Relaxed structures from a DFT study of these cases:
- C on O's site with added F near the interface of amorphous Al2O3 on amorphous InGaZnO4
- C on O's site near the interface of amorphous Al2O3 on amorphous InGaZnO4

They can include metastable forms and reference structures, such as a clean host or a free molecule. Learned potentials proposed many of the starting structures, and made any amorphous part.

A periodic cell (Al52CGa20In20O157Zn20, charge +3, net moment 1 μB), relaxed in r2SCAN:
270
Lattice="11 0 0 0 11 0 0 0 25.6374" pbc="T T T"
Ga 8.278 3.719 0.303
O 7.576 9.479 0.251
O 0.254 9.912 0.253
In 2.58 3.948 0.511
Zn 6.898 0.241 0.631
O 5.687 7.193 0.638
Zn 3.533 0.52 0.653
Ga 5.705 5.315 1.061
O 8.99 5.287 1.062
In 10.955 6.126 1.112
In 3.577 7.514 1.087
O 1.389 7.708 1.126
In 9.408 9.07 1.077
O 5.88 3.226 1.175
O 3.853 5.381 1.358
O 3.111 2.178 1.641
O 9.064 2.621 1.608
Zn 10.966 2.886 1.626
O 3.353 9.817 1.625
O 0.424 0.967 1.761
Zn 1.477 9.632 1.81
O 0.938 4.455 2.166
O 5.843 0.255 2.343
Ga 5.816 2.08 2.541
O 9.685 7.493 2.534
O 8.854 10.524 2.58
O 6.448 5.575 2.849
Zn 8.494 5.761 2.906
Ga 10.425 0.288 3.124
O 4.382 7.723 3.098
Ga 2.899 1.983 3.429
Zn 8.87 2.821 3.503
O 0.454 9.7 3.492
In 4.361 9.896 3.477
O 1.152 6.715 3.717
O 7.164 2.049 3.83
O 4.644 2.679 3.878
Zn 5.041 4.689 3.913
Ga 1.39 4.87 3.928
Ga 10.8 7.94 3.942
O 9.41 4.499 4.22
In 7.489 10.906 4.216
O 3.004 0.369 4.279
Zn 2.965 7.122 4.278
In 6.138 7.343 4.271
O 1.713 2.994 4.364
O 6.092 9.415 4.531
O 10.136 1.418 4.554
O 3.272 5.182 4.553
O 8.018 6.906 5.025
Zn 1.653 10.108 4.982
O 3.058 8.822 5.175
Ga 5.849 2.403 5.427
O 6.244 4.224 5.497
Zn 0.132 2.92 5.59
O 8.789 10.085 5.701
O 10.776 8.126 5.751
O 0.879 4.856 5.856
In 8.379 4.991 5.92
O 6.818 0.993 6.056
O 5.173 6.795 6.119
In 2.82 3.955 6.248
O 4.217 2.279 6.514
In 8.806 8.195 6.642
In 9.904 0.504 6.667
Zn 0.407 6.509 6.671
O 0.998 10.718 6.732
Zn 2.806 0.838 6.916
In 4.033 8.278 6.923
O 9.804 2.612 7.061
O 1.591 2.491 7.175
Zn 5.783 5.316 7.223
O 9.53 6.236 7.348
O 4.443 10.348 7.341
O 1.882 7.59 7.595
In 6.605 10.751 7.668
O 7.503 4.434 7.767
O 7.111 8.716 7.822
Ga 0.942 9.206 7.821
O 4.061 4.449 7.971
O 8.544 0.405 8.368
Ga 4.417 2.535 8.402
In 8.119 2.547 8.464
O 10.245 8.93 8.476
O 6.1 1.814 8.665
In 0.291 3.078 8.727
O 3.392 1.05 9.039
Zn 8.662 5.514 8.969
O 4.251 8.265 9.074
Ga 4.06 10.197 9.188
O 2.061 9.708 9.322
O 10.963 1.124 9.426
O 5.955 5.964 9.369
O 9.503 3.842 9.63
Zn 2.305 7.585 9.558
In 6.362 7.991 9.623
Ga 4.386 5.132 9.708
Zn 1.668 0.52 9.921
O 1.702 3.992 9.975
Ga 10.095 8.009 10.069
O 5.87 10.133 10.105
O 8.454 7.09 10.158
O 4.473 3.335 10.291
In 9.388 0.217 10.376
O 0.588 7.02 10.463
O 7.954 1.759 10.641
Zn 6.01 1.946 10.617
O 3.289 6.238 10.712
Ga 2.809 3.011 11.157
O 9.789 9.408 11.304
O 3.629 10.287 11.491
O 2.047 1.424 11.582
In 1.117 5.334 11.62
In 9.144 3.06 11.686
C 3.114 9.242 11.733
Zn 7.967 6.47 11.95
Ga 4.122 7.287 11.963
Zn 5.823 10.529 12.021
O 5.915 7.661 12.067
O 5.269 1.358 12.241
O 10.927 3.706 12.288
O 8.019 4.678 12.387
O 10.033 1.028 12.541
O 2.788 4.238 12.498
Ga 0.856 1.242 12.957
Ga 9.773 9.066 13.14
O 8.325 7.875 13.233
O 3.226 7.358 13.506
O 0.404 8.23 13.526
Ga 2.065 9.035 13.477
Ga 5.922 2.152 13.713
O 7.767 2.299 13.745
O 0.526 5.638 13.661
Ga 6.621 8.262 13.814
O 6.257 10.092 13.885
O 1.447 10.762 13.904
O 5.787 3.969 13.955
Zn 3.884 4.375 13.958
Al 0.032 4.013 14.102
Al 7.718 4.179 14.061
O 0.895 2.464 14.29
O 9.495 10.025 14.65
In 9.249 1.119 14.76
O 9.387 3.865 14.839
Al 0.49 6.943 14.768
O 7.42 5.684 15.011
O 3.033 9.228 15.102
O 5.63 7.601 15.248
O 5.273 1.453 15.319
O 4.05 5.722 15.434
Al 3.591 7.52 15.381
Al 6.125 10.894 15.54
O 3.087 3.445 15.701
Al 1.923 10.485 15.681
Al 5.783 5.705 15.825
O 1.907 6.798 15.751
O 10.113 7.254 15.778
O 0.666 4.273 16.003
O 7.728 0.333 16.138
Al 1.308 2.506 16.056
Al 2.367 5.083 16.147
Al 8.513 6.546 16.181
Al 9.774 9.035 16.172
O 2.257 1.06 16.281
O 8.074 8.341 16.302
O 10.472 1.898 16.406
Al 4.564 2.735 16.426
O 0.452 9.7 16.364
Al 9.707 3.557 16.677
O 5.717 4.097 16.736
O 5.448 9.773 16.71
Al 6.436 8.261 16.942
O 8.008 2.771 17.22
O 8.838 5.109 17.195
O 6.652 6.425 17.332
O 3.91 7.693 17.31
Al 7.814 1.107 17.74
Al 7.221 4.272 17.656
O 2.692 10.2 17.655
O 4.242 1.97 17.94
O 2.473 5.216 17.889
Al 4.154 9.351 17.858
O 1.48 2.608 18.02
Al 0.958 9.601 18.074
Al 2.584 1.083 18.157
Al 2.696 6.893 18.375
O 10.253 3.505 18.481
O 10.113 9.105 18.459
O 6.407 0.516 18.624
O 1.327 7.964 18.552
O 9.269 0.792 18.695
Al 10.823 1.796 18.673
Al 1.102 4.308 18.687
O 6.668 8.52 18.7
O 0.832 0.229 18.807
O 0.057 5.747 18.845
Al 9.398 5.055 19.21
Al 7.147 6.806 19.153
Al 10.652 7.439 19.244
O 7.414 4.751 19.335
O 8.89 6.855 19.269
Al 5.071 1.521 19.489
O 4.496 9.361 19.631
Al 9.428 10.294 19.628
Al 6.325 9.978 19.813
O 3.287 0.899 19.885
O 3.411 6.748 19.973
O 5.899 6.397 20.342
O 0.406 1.931 20.434
O 5.957 2.81 20.443
O 1.83 4.249 20.362
O 7.951 10.178 20.494
Al 0.938 0.207 20.709
Al 6.107 4.631 20.807
Al 4.801 7.771 20.764
O 2.02 9.762 20.822
O 5.526 0.364 20.879
O 9.731 4.732 20.928
O 0.069 7.48 20.97
O 10.41 10.366 21.048
Al 3.707 10.474 20.957
Al 2.909 5.478 21.089
O 6.165 8.792 21.443
Al 1.254 2.995 21.497
O 4.34 4.572 21.64
Al 6.577 1.671 21.817
Al 0.015 5.797 21.814
Al 1.624 8.183 21.766
O 3.575 8.279 22.013
Al 7.562 9.62 22.133
O 8.245 2.35 22.238
O 1.779 6.297 22.166
O 7.16 4.865 22.297
Al 8.85 4.206 22.393
O 0.963 0.487 22.511
O 2.652 2.469 22.518
O 0.377 3.978 22.631
O 3.829 10.944 22.756
Al 4.112 3.373 22.929
Al 10.572 10.247 22.856
O 6.963 0.112 22.993
O 9.034 9.083 22.977
O 5.582 2.402 23.122
O 9.748 5.948 23.085
Al 2.429 0.858 23.309
O 0.739 8.872 23.265
O 5.004 6.461 23.569
Al 4.128 7.934 23.637
Al 6.556 5.775 23.705
Al 5.322 10.848 23.725
Al 9.255 7.472 23.764
Al 8.691 1.724 23.857
O 9.979 0.525 24.18
O 9.294 3.537 24.206
O 7.559 7.179 24.194
O 5.355 9.145 24.245
Al 0.083 3.92 24.334
O 4.049 3.486 24.697
O 2.821 8.076 24.776
O 2.116 0.515 24.965
Al 5.704 2.659 25.014
Al 1.033 8.405 25.002
O 6.674 4.615 25.087
O 5.178 0.82 25.222
O 7.486 1.95 25.166
O 1.01 5.129 25.196
O 10.258 7.665 25.224
Al 6.55 8.241 25.201
O 0.56 2.563 25.35
Al 0.415 0.737 25.509

A periodic cell (Al52CGa20In20O157Zn20, charge +3, net moment 1 μB), relaxed in r2SCAN:
270
Lattice="11 0 0 0 11 0 0 0 25.6374" pbc="T T T"
O 7.569 9.487 0.239
Ga 8.304 3.762 0.307
O 0.266 9.921 0.257
In 2.586 3.967 0.48
Zn 6.936 0.263 0.648
Zn 3.538 0.547 0.651
O 5.685 7.209 0.672
Ga 5.702 5.319 1.057
O 8.954 5.34 1.116
In 10.929 6.141 1.132
In 3.556 7.506 1.108
In 9.403 9.084 1.056
O 5.86 3.242 1.163
O 1.372 7.721 1.171
O 3.848 5.38 1.357
O 3.103 2.212 1.626
O 9.115 2.664 1.591
Zn 0.02 2.911 1.629
O 3.332 9.851 1.624
O 0.444 0.981 1.751
Zn 1.459 9.653 1.838
O 0.926 4.514 2.188
O 5.852 0.288 2.365
Ga 5.801 2.126 2.547
O 8.815 10.596 2.482
O 9.661 7.56 2.574
O 6.391 5.576 2.854
Zn 8.457 5.826 2.972
Ga 10.379 0.325 3.071
O 4.255 7.73 3.12
Ga 2.867 2.049 3.413
Zn 8.858 2.905 3.469
O 0.422 9.757 3.539
In 4.302 9.907 3.48
O 7.159 2.133 3.807
O 4.611 2.712 3.877
Zn 4.958 4.711 3.898
O 1.069 6.737 3.857
Ga 1.356 4.883 3.967
Ga 10.778 8.018 3.972
In 7.393 10.931 4.1
O 3.012 0.433 4.248
In 6.011 7.325 4.248
O 1.643 3.01 4.336
O 9.37 4.547 4.279
Zn 2.901 7.14 4.384
O 10.098 1.469 4.489
O 6.039 9.398 4.49
O 3.205 5.186 4.589
O 7.9 6.85 4.963
Zn 1.652 10.308 5
O 2.932 8.886 5.199
Ga 5.778 2.461 5.446
O 6.153 4.287 5.514
O 8.741 10.04 5.511
Zn 0.137 2.92 5.611
O 10.62 8.1 5.84
O 6.708 0.976 5.936
O 0.863 4.837 5.932
In 8.238 4.925 5.954
O 4.998 6.858 6.09
In 2.816 4.024 6.377
In 9.747 0.579 6.462
In 8.511 8.179 6.512
O 4.228 2.372 6.602
Zn 0.185 6.372 6.741
O 0.77 10.696 6.705
In 3.937 8.385 6.949
Zn 2.861 0.927 6.979
O 9.726 2.68 7.014
O 1.547 2.45 7.145
Zn 5.613 5.402 7.285
Ga 0.427 9.007 7.344
O 4.273 10.469 7.306
O 9.326 6.288 7.367
O 1.666 7.674 7.629
In 6.477 10.812 7.582
O 6.897 8.745 7.687
O 7.371 4.409 7.816
O 8.47 0.423 8.137
O 3.987 4.522 8.085
In 8.084 2.553 8.526
Ga 4.449 2.708 8.547
O 10.06 9.021 8.603
O 6.074 1.831 8.7
In 0.212 3.072 8.702
Zn 8.511 5.493 9.021
O 3.346 1.096 9.082
O 4.007 8.482 9.07
O 5.809 6.186 9.171
Ga 4.151 10.364 9.249
O 10.938 1.108 9.413
Zn 2.145 7.463 9.496
O 9.442 3.824 9.65
In 6.278 8.139 9.607
O 5.968 10.316 9.788
Zn 1.653 0.715 9.942
O 1.63 3.908 9.977
In 9.396 10.905 9.978
Ga 9.926 7.888 10.109
Ga 4.593 5.255 10.161
O 8.233 7.061 10.2
O 0.383 6.834 10.318
O 4.475 3.393 10.375
O 1.662 9.618 10.414
Zn 6.194 1.255 10.588
O 8.116 1.5 10.562
O 3.168 6.411 10.743
Ga 2.82 3.065 11.197
O 3.634 10.122 11.21
O 9.65 9.328 11.29
C 2.474 9.626 11.392
In 1.011 5.261 11.568
O 2.137 1.443 11.654
In 9.173 2.809 11.758
O 5.445 5.77 11.932
Zn 7.531 6.241 11.951
Ga 4.22 7.173 12.148
O 5.634 8.444 12.156
O 5.302 1.223 12.256
O 10.969 3.557 12.306
O 8.157 4.531 12.409
O 2.76 4.305 12.535
Zn 5.219 10.347 12.503
O 10.102 0.981 12.732
Ga 0.893 1.34 12.993
Ga 9.656 8.966 13.105
O 8.205 7.749 13.175
Ga 1.945 9.228 13.264
Zn 4.367 4.681 13.408
O 0.398 8.242 13.426
O 0.41 5.634 13.581
Ga 6.01 2.005 13.727
O 7.848 2.176 13.756
Ga 6.65 8.395 13.869
O 5.914 3.81 14.047
O 1.498 10.85 13.966
Al 0.055 3.994 14.113
Al 7.787 4.077 14.073
O 6.339 10.187 14.141
O 0.989 2.508 14.347
O 9.478 9.908 14.642
Al 0.524 6.953 14.66
In 9.353 1.032 14.801
O 3.082 9.091 14.805
O 9.427 3.803 14.88
O 7.465 5.623 15.015
O 4.142 5.749 15.216
O 5.674 7.626 15.285
O 5.358 1.441 15.396
O 2.015 6.773 15.525
Al 3.686 7.528 15.495
O 10.191 7.225 15.734
Al 2.034 10.432 15.66
Al 6.233 10.938 15.745
O 3.116 3.43 15.781
Al 5.836 5.692 15.812
O 0.703 4.304 15.999
Al 2.445 5.056 16.023
Al 1.436 2.53 16.071
Al 8.6 6.501 16.118
Al 9.834 8.988 16.162
O 7.873 0.304 16.265
O 2.314 1.022 16.287
O 8.148 8.272 16.327
O 0.53 9.642 16.312
Al 4.613 2.765 16.409
O 10.55 1.881 16.479
Al 9.771 3.549 16.69
O 5.736 4.132 16.767
O 5.503 9.74 16.802
Al 6.524 8.236 16.978
O 8.898 5.123 17.211
O 8.052 2.799 17.267
O 3.909 7.674 17.318
O 6.66 6.408 17.359
O 2.755 10.12 17.547
Al 7.256 4.311 17.658
Al 7.91 1.147 17.817
O 2.5 5.258 17.792
O 4.318 1.964 17.929
Al 4.208 9.317 17.915
O 1.562 2.612 18.021
Al 1 9.595 18.03
Al 2.658 1.086 18.128
Al 2.708 6.873 18.402
O 10.158 9.115 18.435
O 10.334 3.521 18.484
O 6.48 0.516 18.644
Al 10.908 1.793 18.621
Al 1.161 4.323 18.632
O 1.367 7.974 18.555
O 6.729 8.504 18.737
O 0.929 0.211 18.777
O 9.35 0.816 18.765
O 0.122 5.765 18.858
Al 9.462 5.06 19.205
Al 7.199 6.783 19.177
O 7.455 4.766 19.349
O 8.943 6.857 19.298
Al 10.691 7.45 19.252
Al 5.13 1.519 19.477
Al 9.475 10.287 19.634
O 4.541 9.34 19.664
O 3.357 0.868 19.848
Al 6.381 9.97 19.832
O 3.452 6.74 19.978
O 1.88 4.256 20.33
O 0.476 1.913 20.407
O 5.941 6.398 20.371
O 5.999 2.808 20.453
O 8.004 10.175 20.517
Al 0.989 0.196 20.693
Al 6.146 4.628 20.81
Al 4.844 7.762 20.798
O 2.082 9.762 20.84
O 5.571 0.36 20.886
O 9.77 4.732 20.93
O 0.113 7.491 20.978
O 10.473 10.334 21.038
Al 3.762 10.485 20.965
Al 2.942 5.472 21.093
Al 1.292 3.003 21.464
O 6.203 8.795 21.472
O 4.378 4.575 21.645
Al 6.61 1.669 21.828
Al 0.047 5.802 21.811
Al 1.663 8.184 21.78
O 3.604 8.25 22.038
O 1.81 6.287 22.17
Al 7.598 9.627 22.155
O 8.276 2.352 22.252
O 7.192 4.865 22.306
Al 8.88 4.207 22.389
O 0.991 0.483 22.505
O 2.687 2.464 22.49
O 0.419 3.973 22.623
O 3.863 10.95 22.761
Al 4.141 3.367 22.919
Al 10.614 10.248 22.851
O 6.989 0.112 23.015
O 9.073 9.091 22.99
O 5.612 2.403 23.129
O 9.78 5.954 23.086
Al 2.454 0.862 23.298
O 0.771 8.871 23.279
O 5.027 6.455 23.61
Al 6.584 5.777 23.708
Al 4.135 7.919 23.668
Al 5.346 10.844 23.745
Al 9.275 7.475 23.765
Al 8.717 1.736 23.874
O 10.01 0.541 24.182
O 9.32 3.555 24.215
O 7.577 7.187 24.201
Al 0.109 3.934 24.323
O 5.35 9.141 24.264
O 4.065 3.491 24.684
O 2.819 8.051 24.803
O 2.135 0.522 24.954
Al 5.721 2.66 25.015
Al 1.039 8.408 25.021
O 6.702 4.628 25.096
O 5.199 0.824 25.237
O 7.509 1.965 25.181
O 1.001 5.154 25.207
O 10.266 7.669 25.235
Al 6.547 8.235 25.211
O 0.602 2.583 25.346
Al 0.438 0.751 25.499

A periodic cell (Al52CGa20In20O157Zn20, charge +3, net moment 1 μB), relaxed in r2SCAN:
270
Lattice="11 0 0 0 11 0 0 0 25.6374" pbc="T T T"
Ga 8.292 3.731 0.317
O 7.601 9.478 0.253
O 0.282 9.923 0.264
In 2.586 3.939 0.493
Zn 6.948 0.252 0.618
Zn 3.578 0.498 0.636
O 5.725 7.175 0.669
Ga 5.716 5.296 1.099
O 9.007 5.287 1.104
In 10.97 6.131 1.119
In 3.594 7.487 1.064
O 1.404 7.712 1.134
In 9.432 9.076 1.092
O 5.909 3.217 1.2
O 3.86 5.367 1.35
O 3.148 2.171 1.59
O 9.062 2.614 1.612
Zn 10.957 2.881 1.623
O 3.404 9.763 1.555
O 0.453 0.977 1.772
Zn 1.527 9.648 1.803
O 0.953 4.434 2.136
O 5.861 0.237 2.301
Ga 5.842 2.049 2.554
O 9.699 7.5 2.561
O 8.876 10.544 2.559
O 6.454 5.517 2.905
Zn 8.526 5.757 2.958
Ga 10.447 0.287 3.131
O 4.402 7.671 3.083
Ga 2.901 1.932 3.36
In 4.434 9.846 3.395
Zn 8.838 2.78 3.503
O 0.481 9.697 3.472
O 1.154 6.671 3.671
O 7.157 1.986 3.878
O 4.637 2.615 3.879
Ga 1.421 4.826 3.882
Ga 10.861 7.947 3.928
Zn 5.065 4.598 3.957
O 3.026 0.281 4.104
Zn 2.959 7.083 4.194
In 7.529 10.842 4.232
O 1.72 2.932 4.312
O 9.391 4.438 4.256
In 6.134 7.268 4.304
O 6.156 9.323 4.425
O 10.13 1.423 4.546
O 3.29 5.146 4.542
Zn 1.715 10.12 4.937
O 8.043 6.836 5.027
O 3.051 8.765 5.134
Ga 5.774 2.238 5.462
Zn 0.031 2.943 5.536
O 6.191 4.069 5.592
O 8.96 10.056 5.598
O 0.871 4.793 5.768
O 10.901 8.086 5.76
O 6.666 0.757 6.018
In 8.376 4.931 5.963
In 2.774 3.799 6.143
O 5.253 6.758 6.234
O 4.105 2.092 6.49
Zn 0.448 6.412 6.625
In 8.898 8.182 6.555
In 9.9 0.508 6.708
O 0.993 10.642 6.688
In 3.925 8.147 6.885
Zn 2.615 0.799 7.019
O 1.45 2.436 7.094
O 9.722 2.613 7.06
Zn 5.671 5.077 7.238
O 9.605 6.207 7.325
O 4.452 10.041 7.501
O 1.94 7.473 7.605
O 7.242 8.766 7.723
Ga 0.91 9.093 7.718
O 7.57 4.494 7.831
In 6.51 10.772 7.824
O 3.836 4.279 7.913
O 8.493 0.395 8.349
Ga 4.319 2.45 8.398
O 10.228 8.828 8.427
O 6.072 1.923 8.517
In 8.095 2.573 8.509
In 0.325 2.97 8.749
O 3.273 0.95 8.949
Zn 8.928 5.415 8.976
O 5.601 5.729 9.137
In 6.501 7.526 9.088
O 2.045 9.528 9.246
O 10.973 0.956 9.267
Ga 4.067 10.128 9.329
Zn 1.989 7.519 9.622
O 4.59 8.251 9.633
O 9.619 3.761 9.699
Ga 4.011 4.99 9.672
Zn 1.632 0.368 9.936
O 1.752 3.909 9.999
Ga 9.909 7.927 10.022
O 8.295 6.928 10.12
O 5.723 10.673 10.076
In 9.35 0.197 10.333
O 4.392 3.225 10.269
O 0.32 6.823 10.399
Zn 5.951 1.657 10.54
O 7.914 1.785 10.583
O 3.057 6.264 10.663
O 9.644 9.327 11.219
Ga 2.846 2.929 11.28
Ga 4.472 7.412 11.342
O 3.278 10.118 11.378
O 2.01 1.358 11.567
In 1.058 5.204 11.596
In 9.134 2.963 11.755
C 2.977 9.057 11.851
O 5.535 6.099 12.033
Zn 7.506 6.329 11.993
Zn 5.525 10.546 12.204
O 10.02 0.911 12.311
O 5.196 1.41 12.32
O 0.04 3.446 12.355
O 8.276 4.686 12.493
O 5.171 8.689 12.532
O 2.818 4.218 12.58
Ga 0.745 1.325 12.882
O 8.018 7.927 13.104
Ga 9.543 9.013 13.05
Zn 4.492 4.883 13.198
O 0.273 8.225 13.429
Ga 1.814 9.2 13.447
O 0.281 5.604 13.526
Ga 6.021 2.093 13.766
O 7.894 2.239 13.754
Ga 6.455 8.514 13.895
O 1.412 10.873 13.947
O 5.954 3.92 14.005
Al 7.79 4.181 14.11
O 6.44 10.344 14.12
Al 10.978 3.968 14.156
O 0.514 2.243 14.444
Al 0.422 6.898 14.636
O 9.492 10.03 14.565
In 9.361 1.135 14.889
O 2.982 9.124 14.928
O 9.366 3.849 14.983
O 7.45 5.722 15.036
O 4.114 5.804 15.175
O 5.405 1.54 15.445
O 1.967 6.779 15.418
O 5.623 7.692 15.358
Al 3.635 7.56 15.534
Al 6.252 0.01 15.745
O 3.078 3.414 15.735
O 10.121 7.264 15.722
Al 1.968 10.486 15.702
O 0.753 4.313 15.836
Al 5.803 5.756 15.784
Al 2.46 5.067 15.942
Al 1.352 2.556 16.087
Al 9.787 9.054 16.064
Al 8.53 6.574 16.202
O 7.89 0.363 16.317
O 2.246 1.072 16.298
O 8.124 8.375 16.346
O 0.443 9.72 16.345
Al 4.575 2.818 16.426
O 10.463 1.941 16.648
Al 9.617 3.559 16.796
O 5.675 4.217 16.77
O 5.472 9.817 16.799
Al 6.493 8.311 16.994
O 7.95 2.86 17.346
O 8.851 5.172 17.259
O 3.86 7.721 17.336
O 6.68 6.465 17.365
O 2.699 10.179 17.565
Al 7.175 4.403 17.701
O 2.44 5.305 17.727
Al 7.867 1.192 17.881
O 4.269 2.02 17.947
Al 4.163 9.379 17.909
O 1.524 2.681 18.024
Al 0.935 9.646 18.071
Al 2.607 1.142 18.151
Al 2.661 6.901 18.402
O 10.296 3.592 18.529
O 1.338 8.017 18.549
Al 10.859 1.849 18.65
O 10.156 9.172 18.551
O 6.428 0.549 18.663
Al 1.143 4.377 18.656
O 0.891 0.276 18.797
O 9.296 0.886 18.848
O 6.687 8.55 18.753
O 0.105 5.821 18.882
Al 9.438 5.121 19.241
Al 7.176 6.843 19.213
O 8.919 6.911 19.323
Al 10.67 7.509 19.291
O 7.419 4.831 19.386
Al 5.088 1.565 19.495
O 4.502 9.387 19.662
Al 9.446 10.347 19.692
O 3.318 0.915 19.866
Al 6.341 10.015 19.855
O 3.424 6.761 19.967
O 1.883 4.292 20.332
O 0.46 1.966 20.427
O 5.909 6.443 20.39
O 5.981 2.846 20.456
O 7.965 10.203 20.537
Al 0.96 0.246 20.723
Al 6.125 4.669 20.837
Al 4.81 7.806 20.784
O 2.046 9.799 20.846
O 5.534 0.403 20.901
O 9.753 4.775 20.953
O 0.096 7.523 21.01
Al 3.726 10.522 20.973
Al 2.935 5.509 21.107
O 10.439 10.405 21.091
Al 1.301 3.038 21.477
O 6.165 8.836 21.477
O 4.365 4.605 21.657
Al 6.599 1.699 21.831
Al 0.04 5.828 21.839
Al 1.646 8.217 21.797
O 3.585 8.277 22.031
O 8.27 2.37 22.247
O 1.802 6.319 22.182
Al 7.581 9.638 22.169
O 7.181 4.887 22.324
Al 8.869 4.229 22.407
O 0.989 0.525 22.529
O 2.691 2.494 22.505
O 0.423 4.005 22.628
O 3.849 10.96 22.771
Al 4.144 3.398 22.937
Al 10.602 10.277 22.885
O 6.982 0.131 23.014
O 9.057 9.099 23.001
O 5.616 2.439 23.131
O 9.777 5.966 23.114
Al 2.455 0.892 23.318
O 0.763 8.902 23.29
O 5.021 6.462 23.606
Al 6.575 5.781 23.738
Al 4.145 7.933 23.651
Al 5.344 10.844 23.734
Al 9.271 7.489 23.783
Al 8.719 1.744 23.864
O 10.001 0.543 24.199
O 9.319 3.555 24.212
O 7.577 7.186 24.211
Al 0.107 3.937 24.328
O 5.367 9.143 24.27
O 4.074 3.495 24.702
O 2.827 8.058 24.772
O 2.142 0.53 24.97
Al 5.726 2.666 25.024
Al 1.049 8.412 25.018
O 6.695 4.616 25.114
O 5.21 0.831 25.214
O 7.511 1.963 25.169
O 1.025 5.149 25.193
O 10.274 7.676 25.243
Al 6.566 8.238 25.227
O 0.584 2.578 25.349
Al 0.445 0.748 25.519
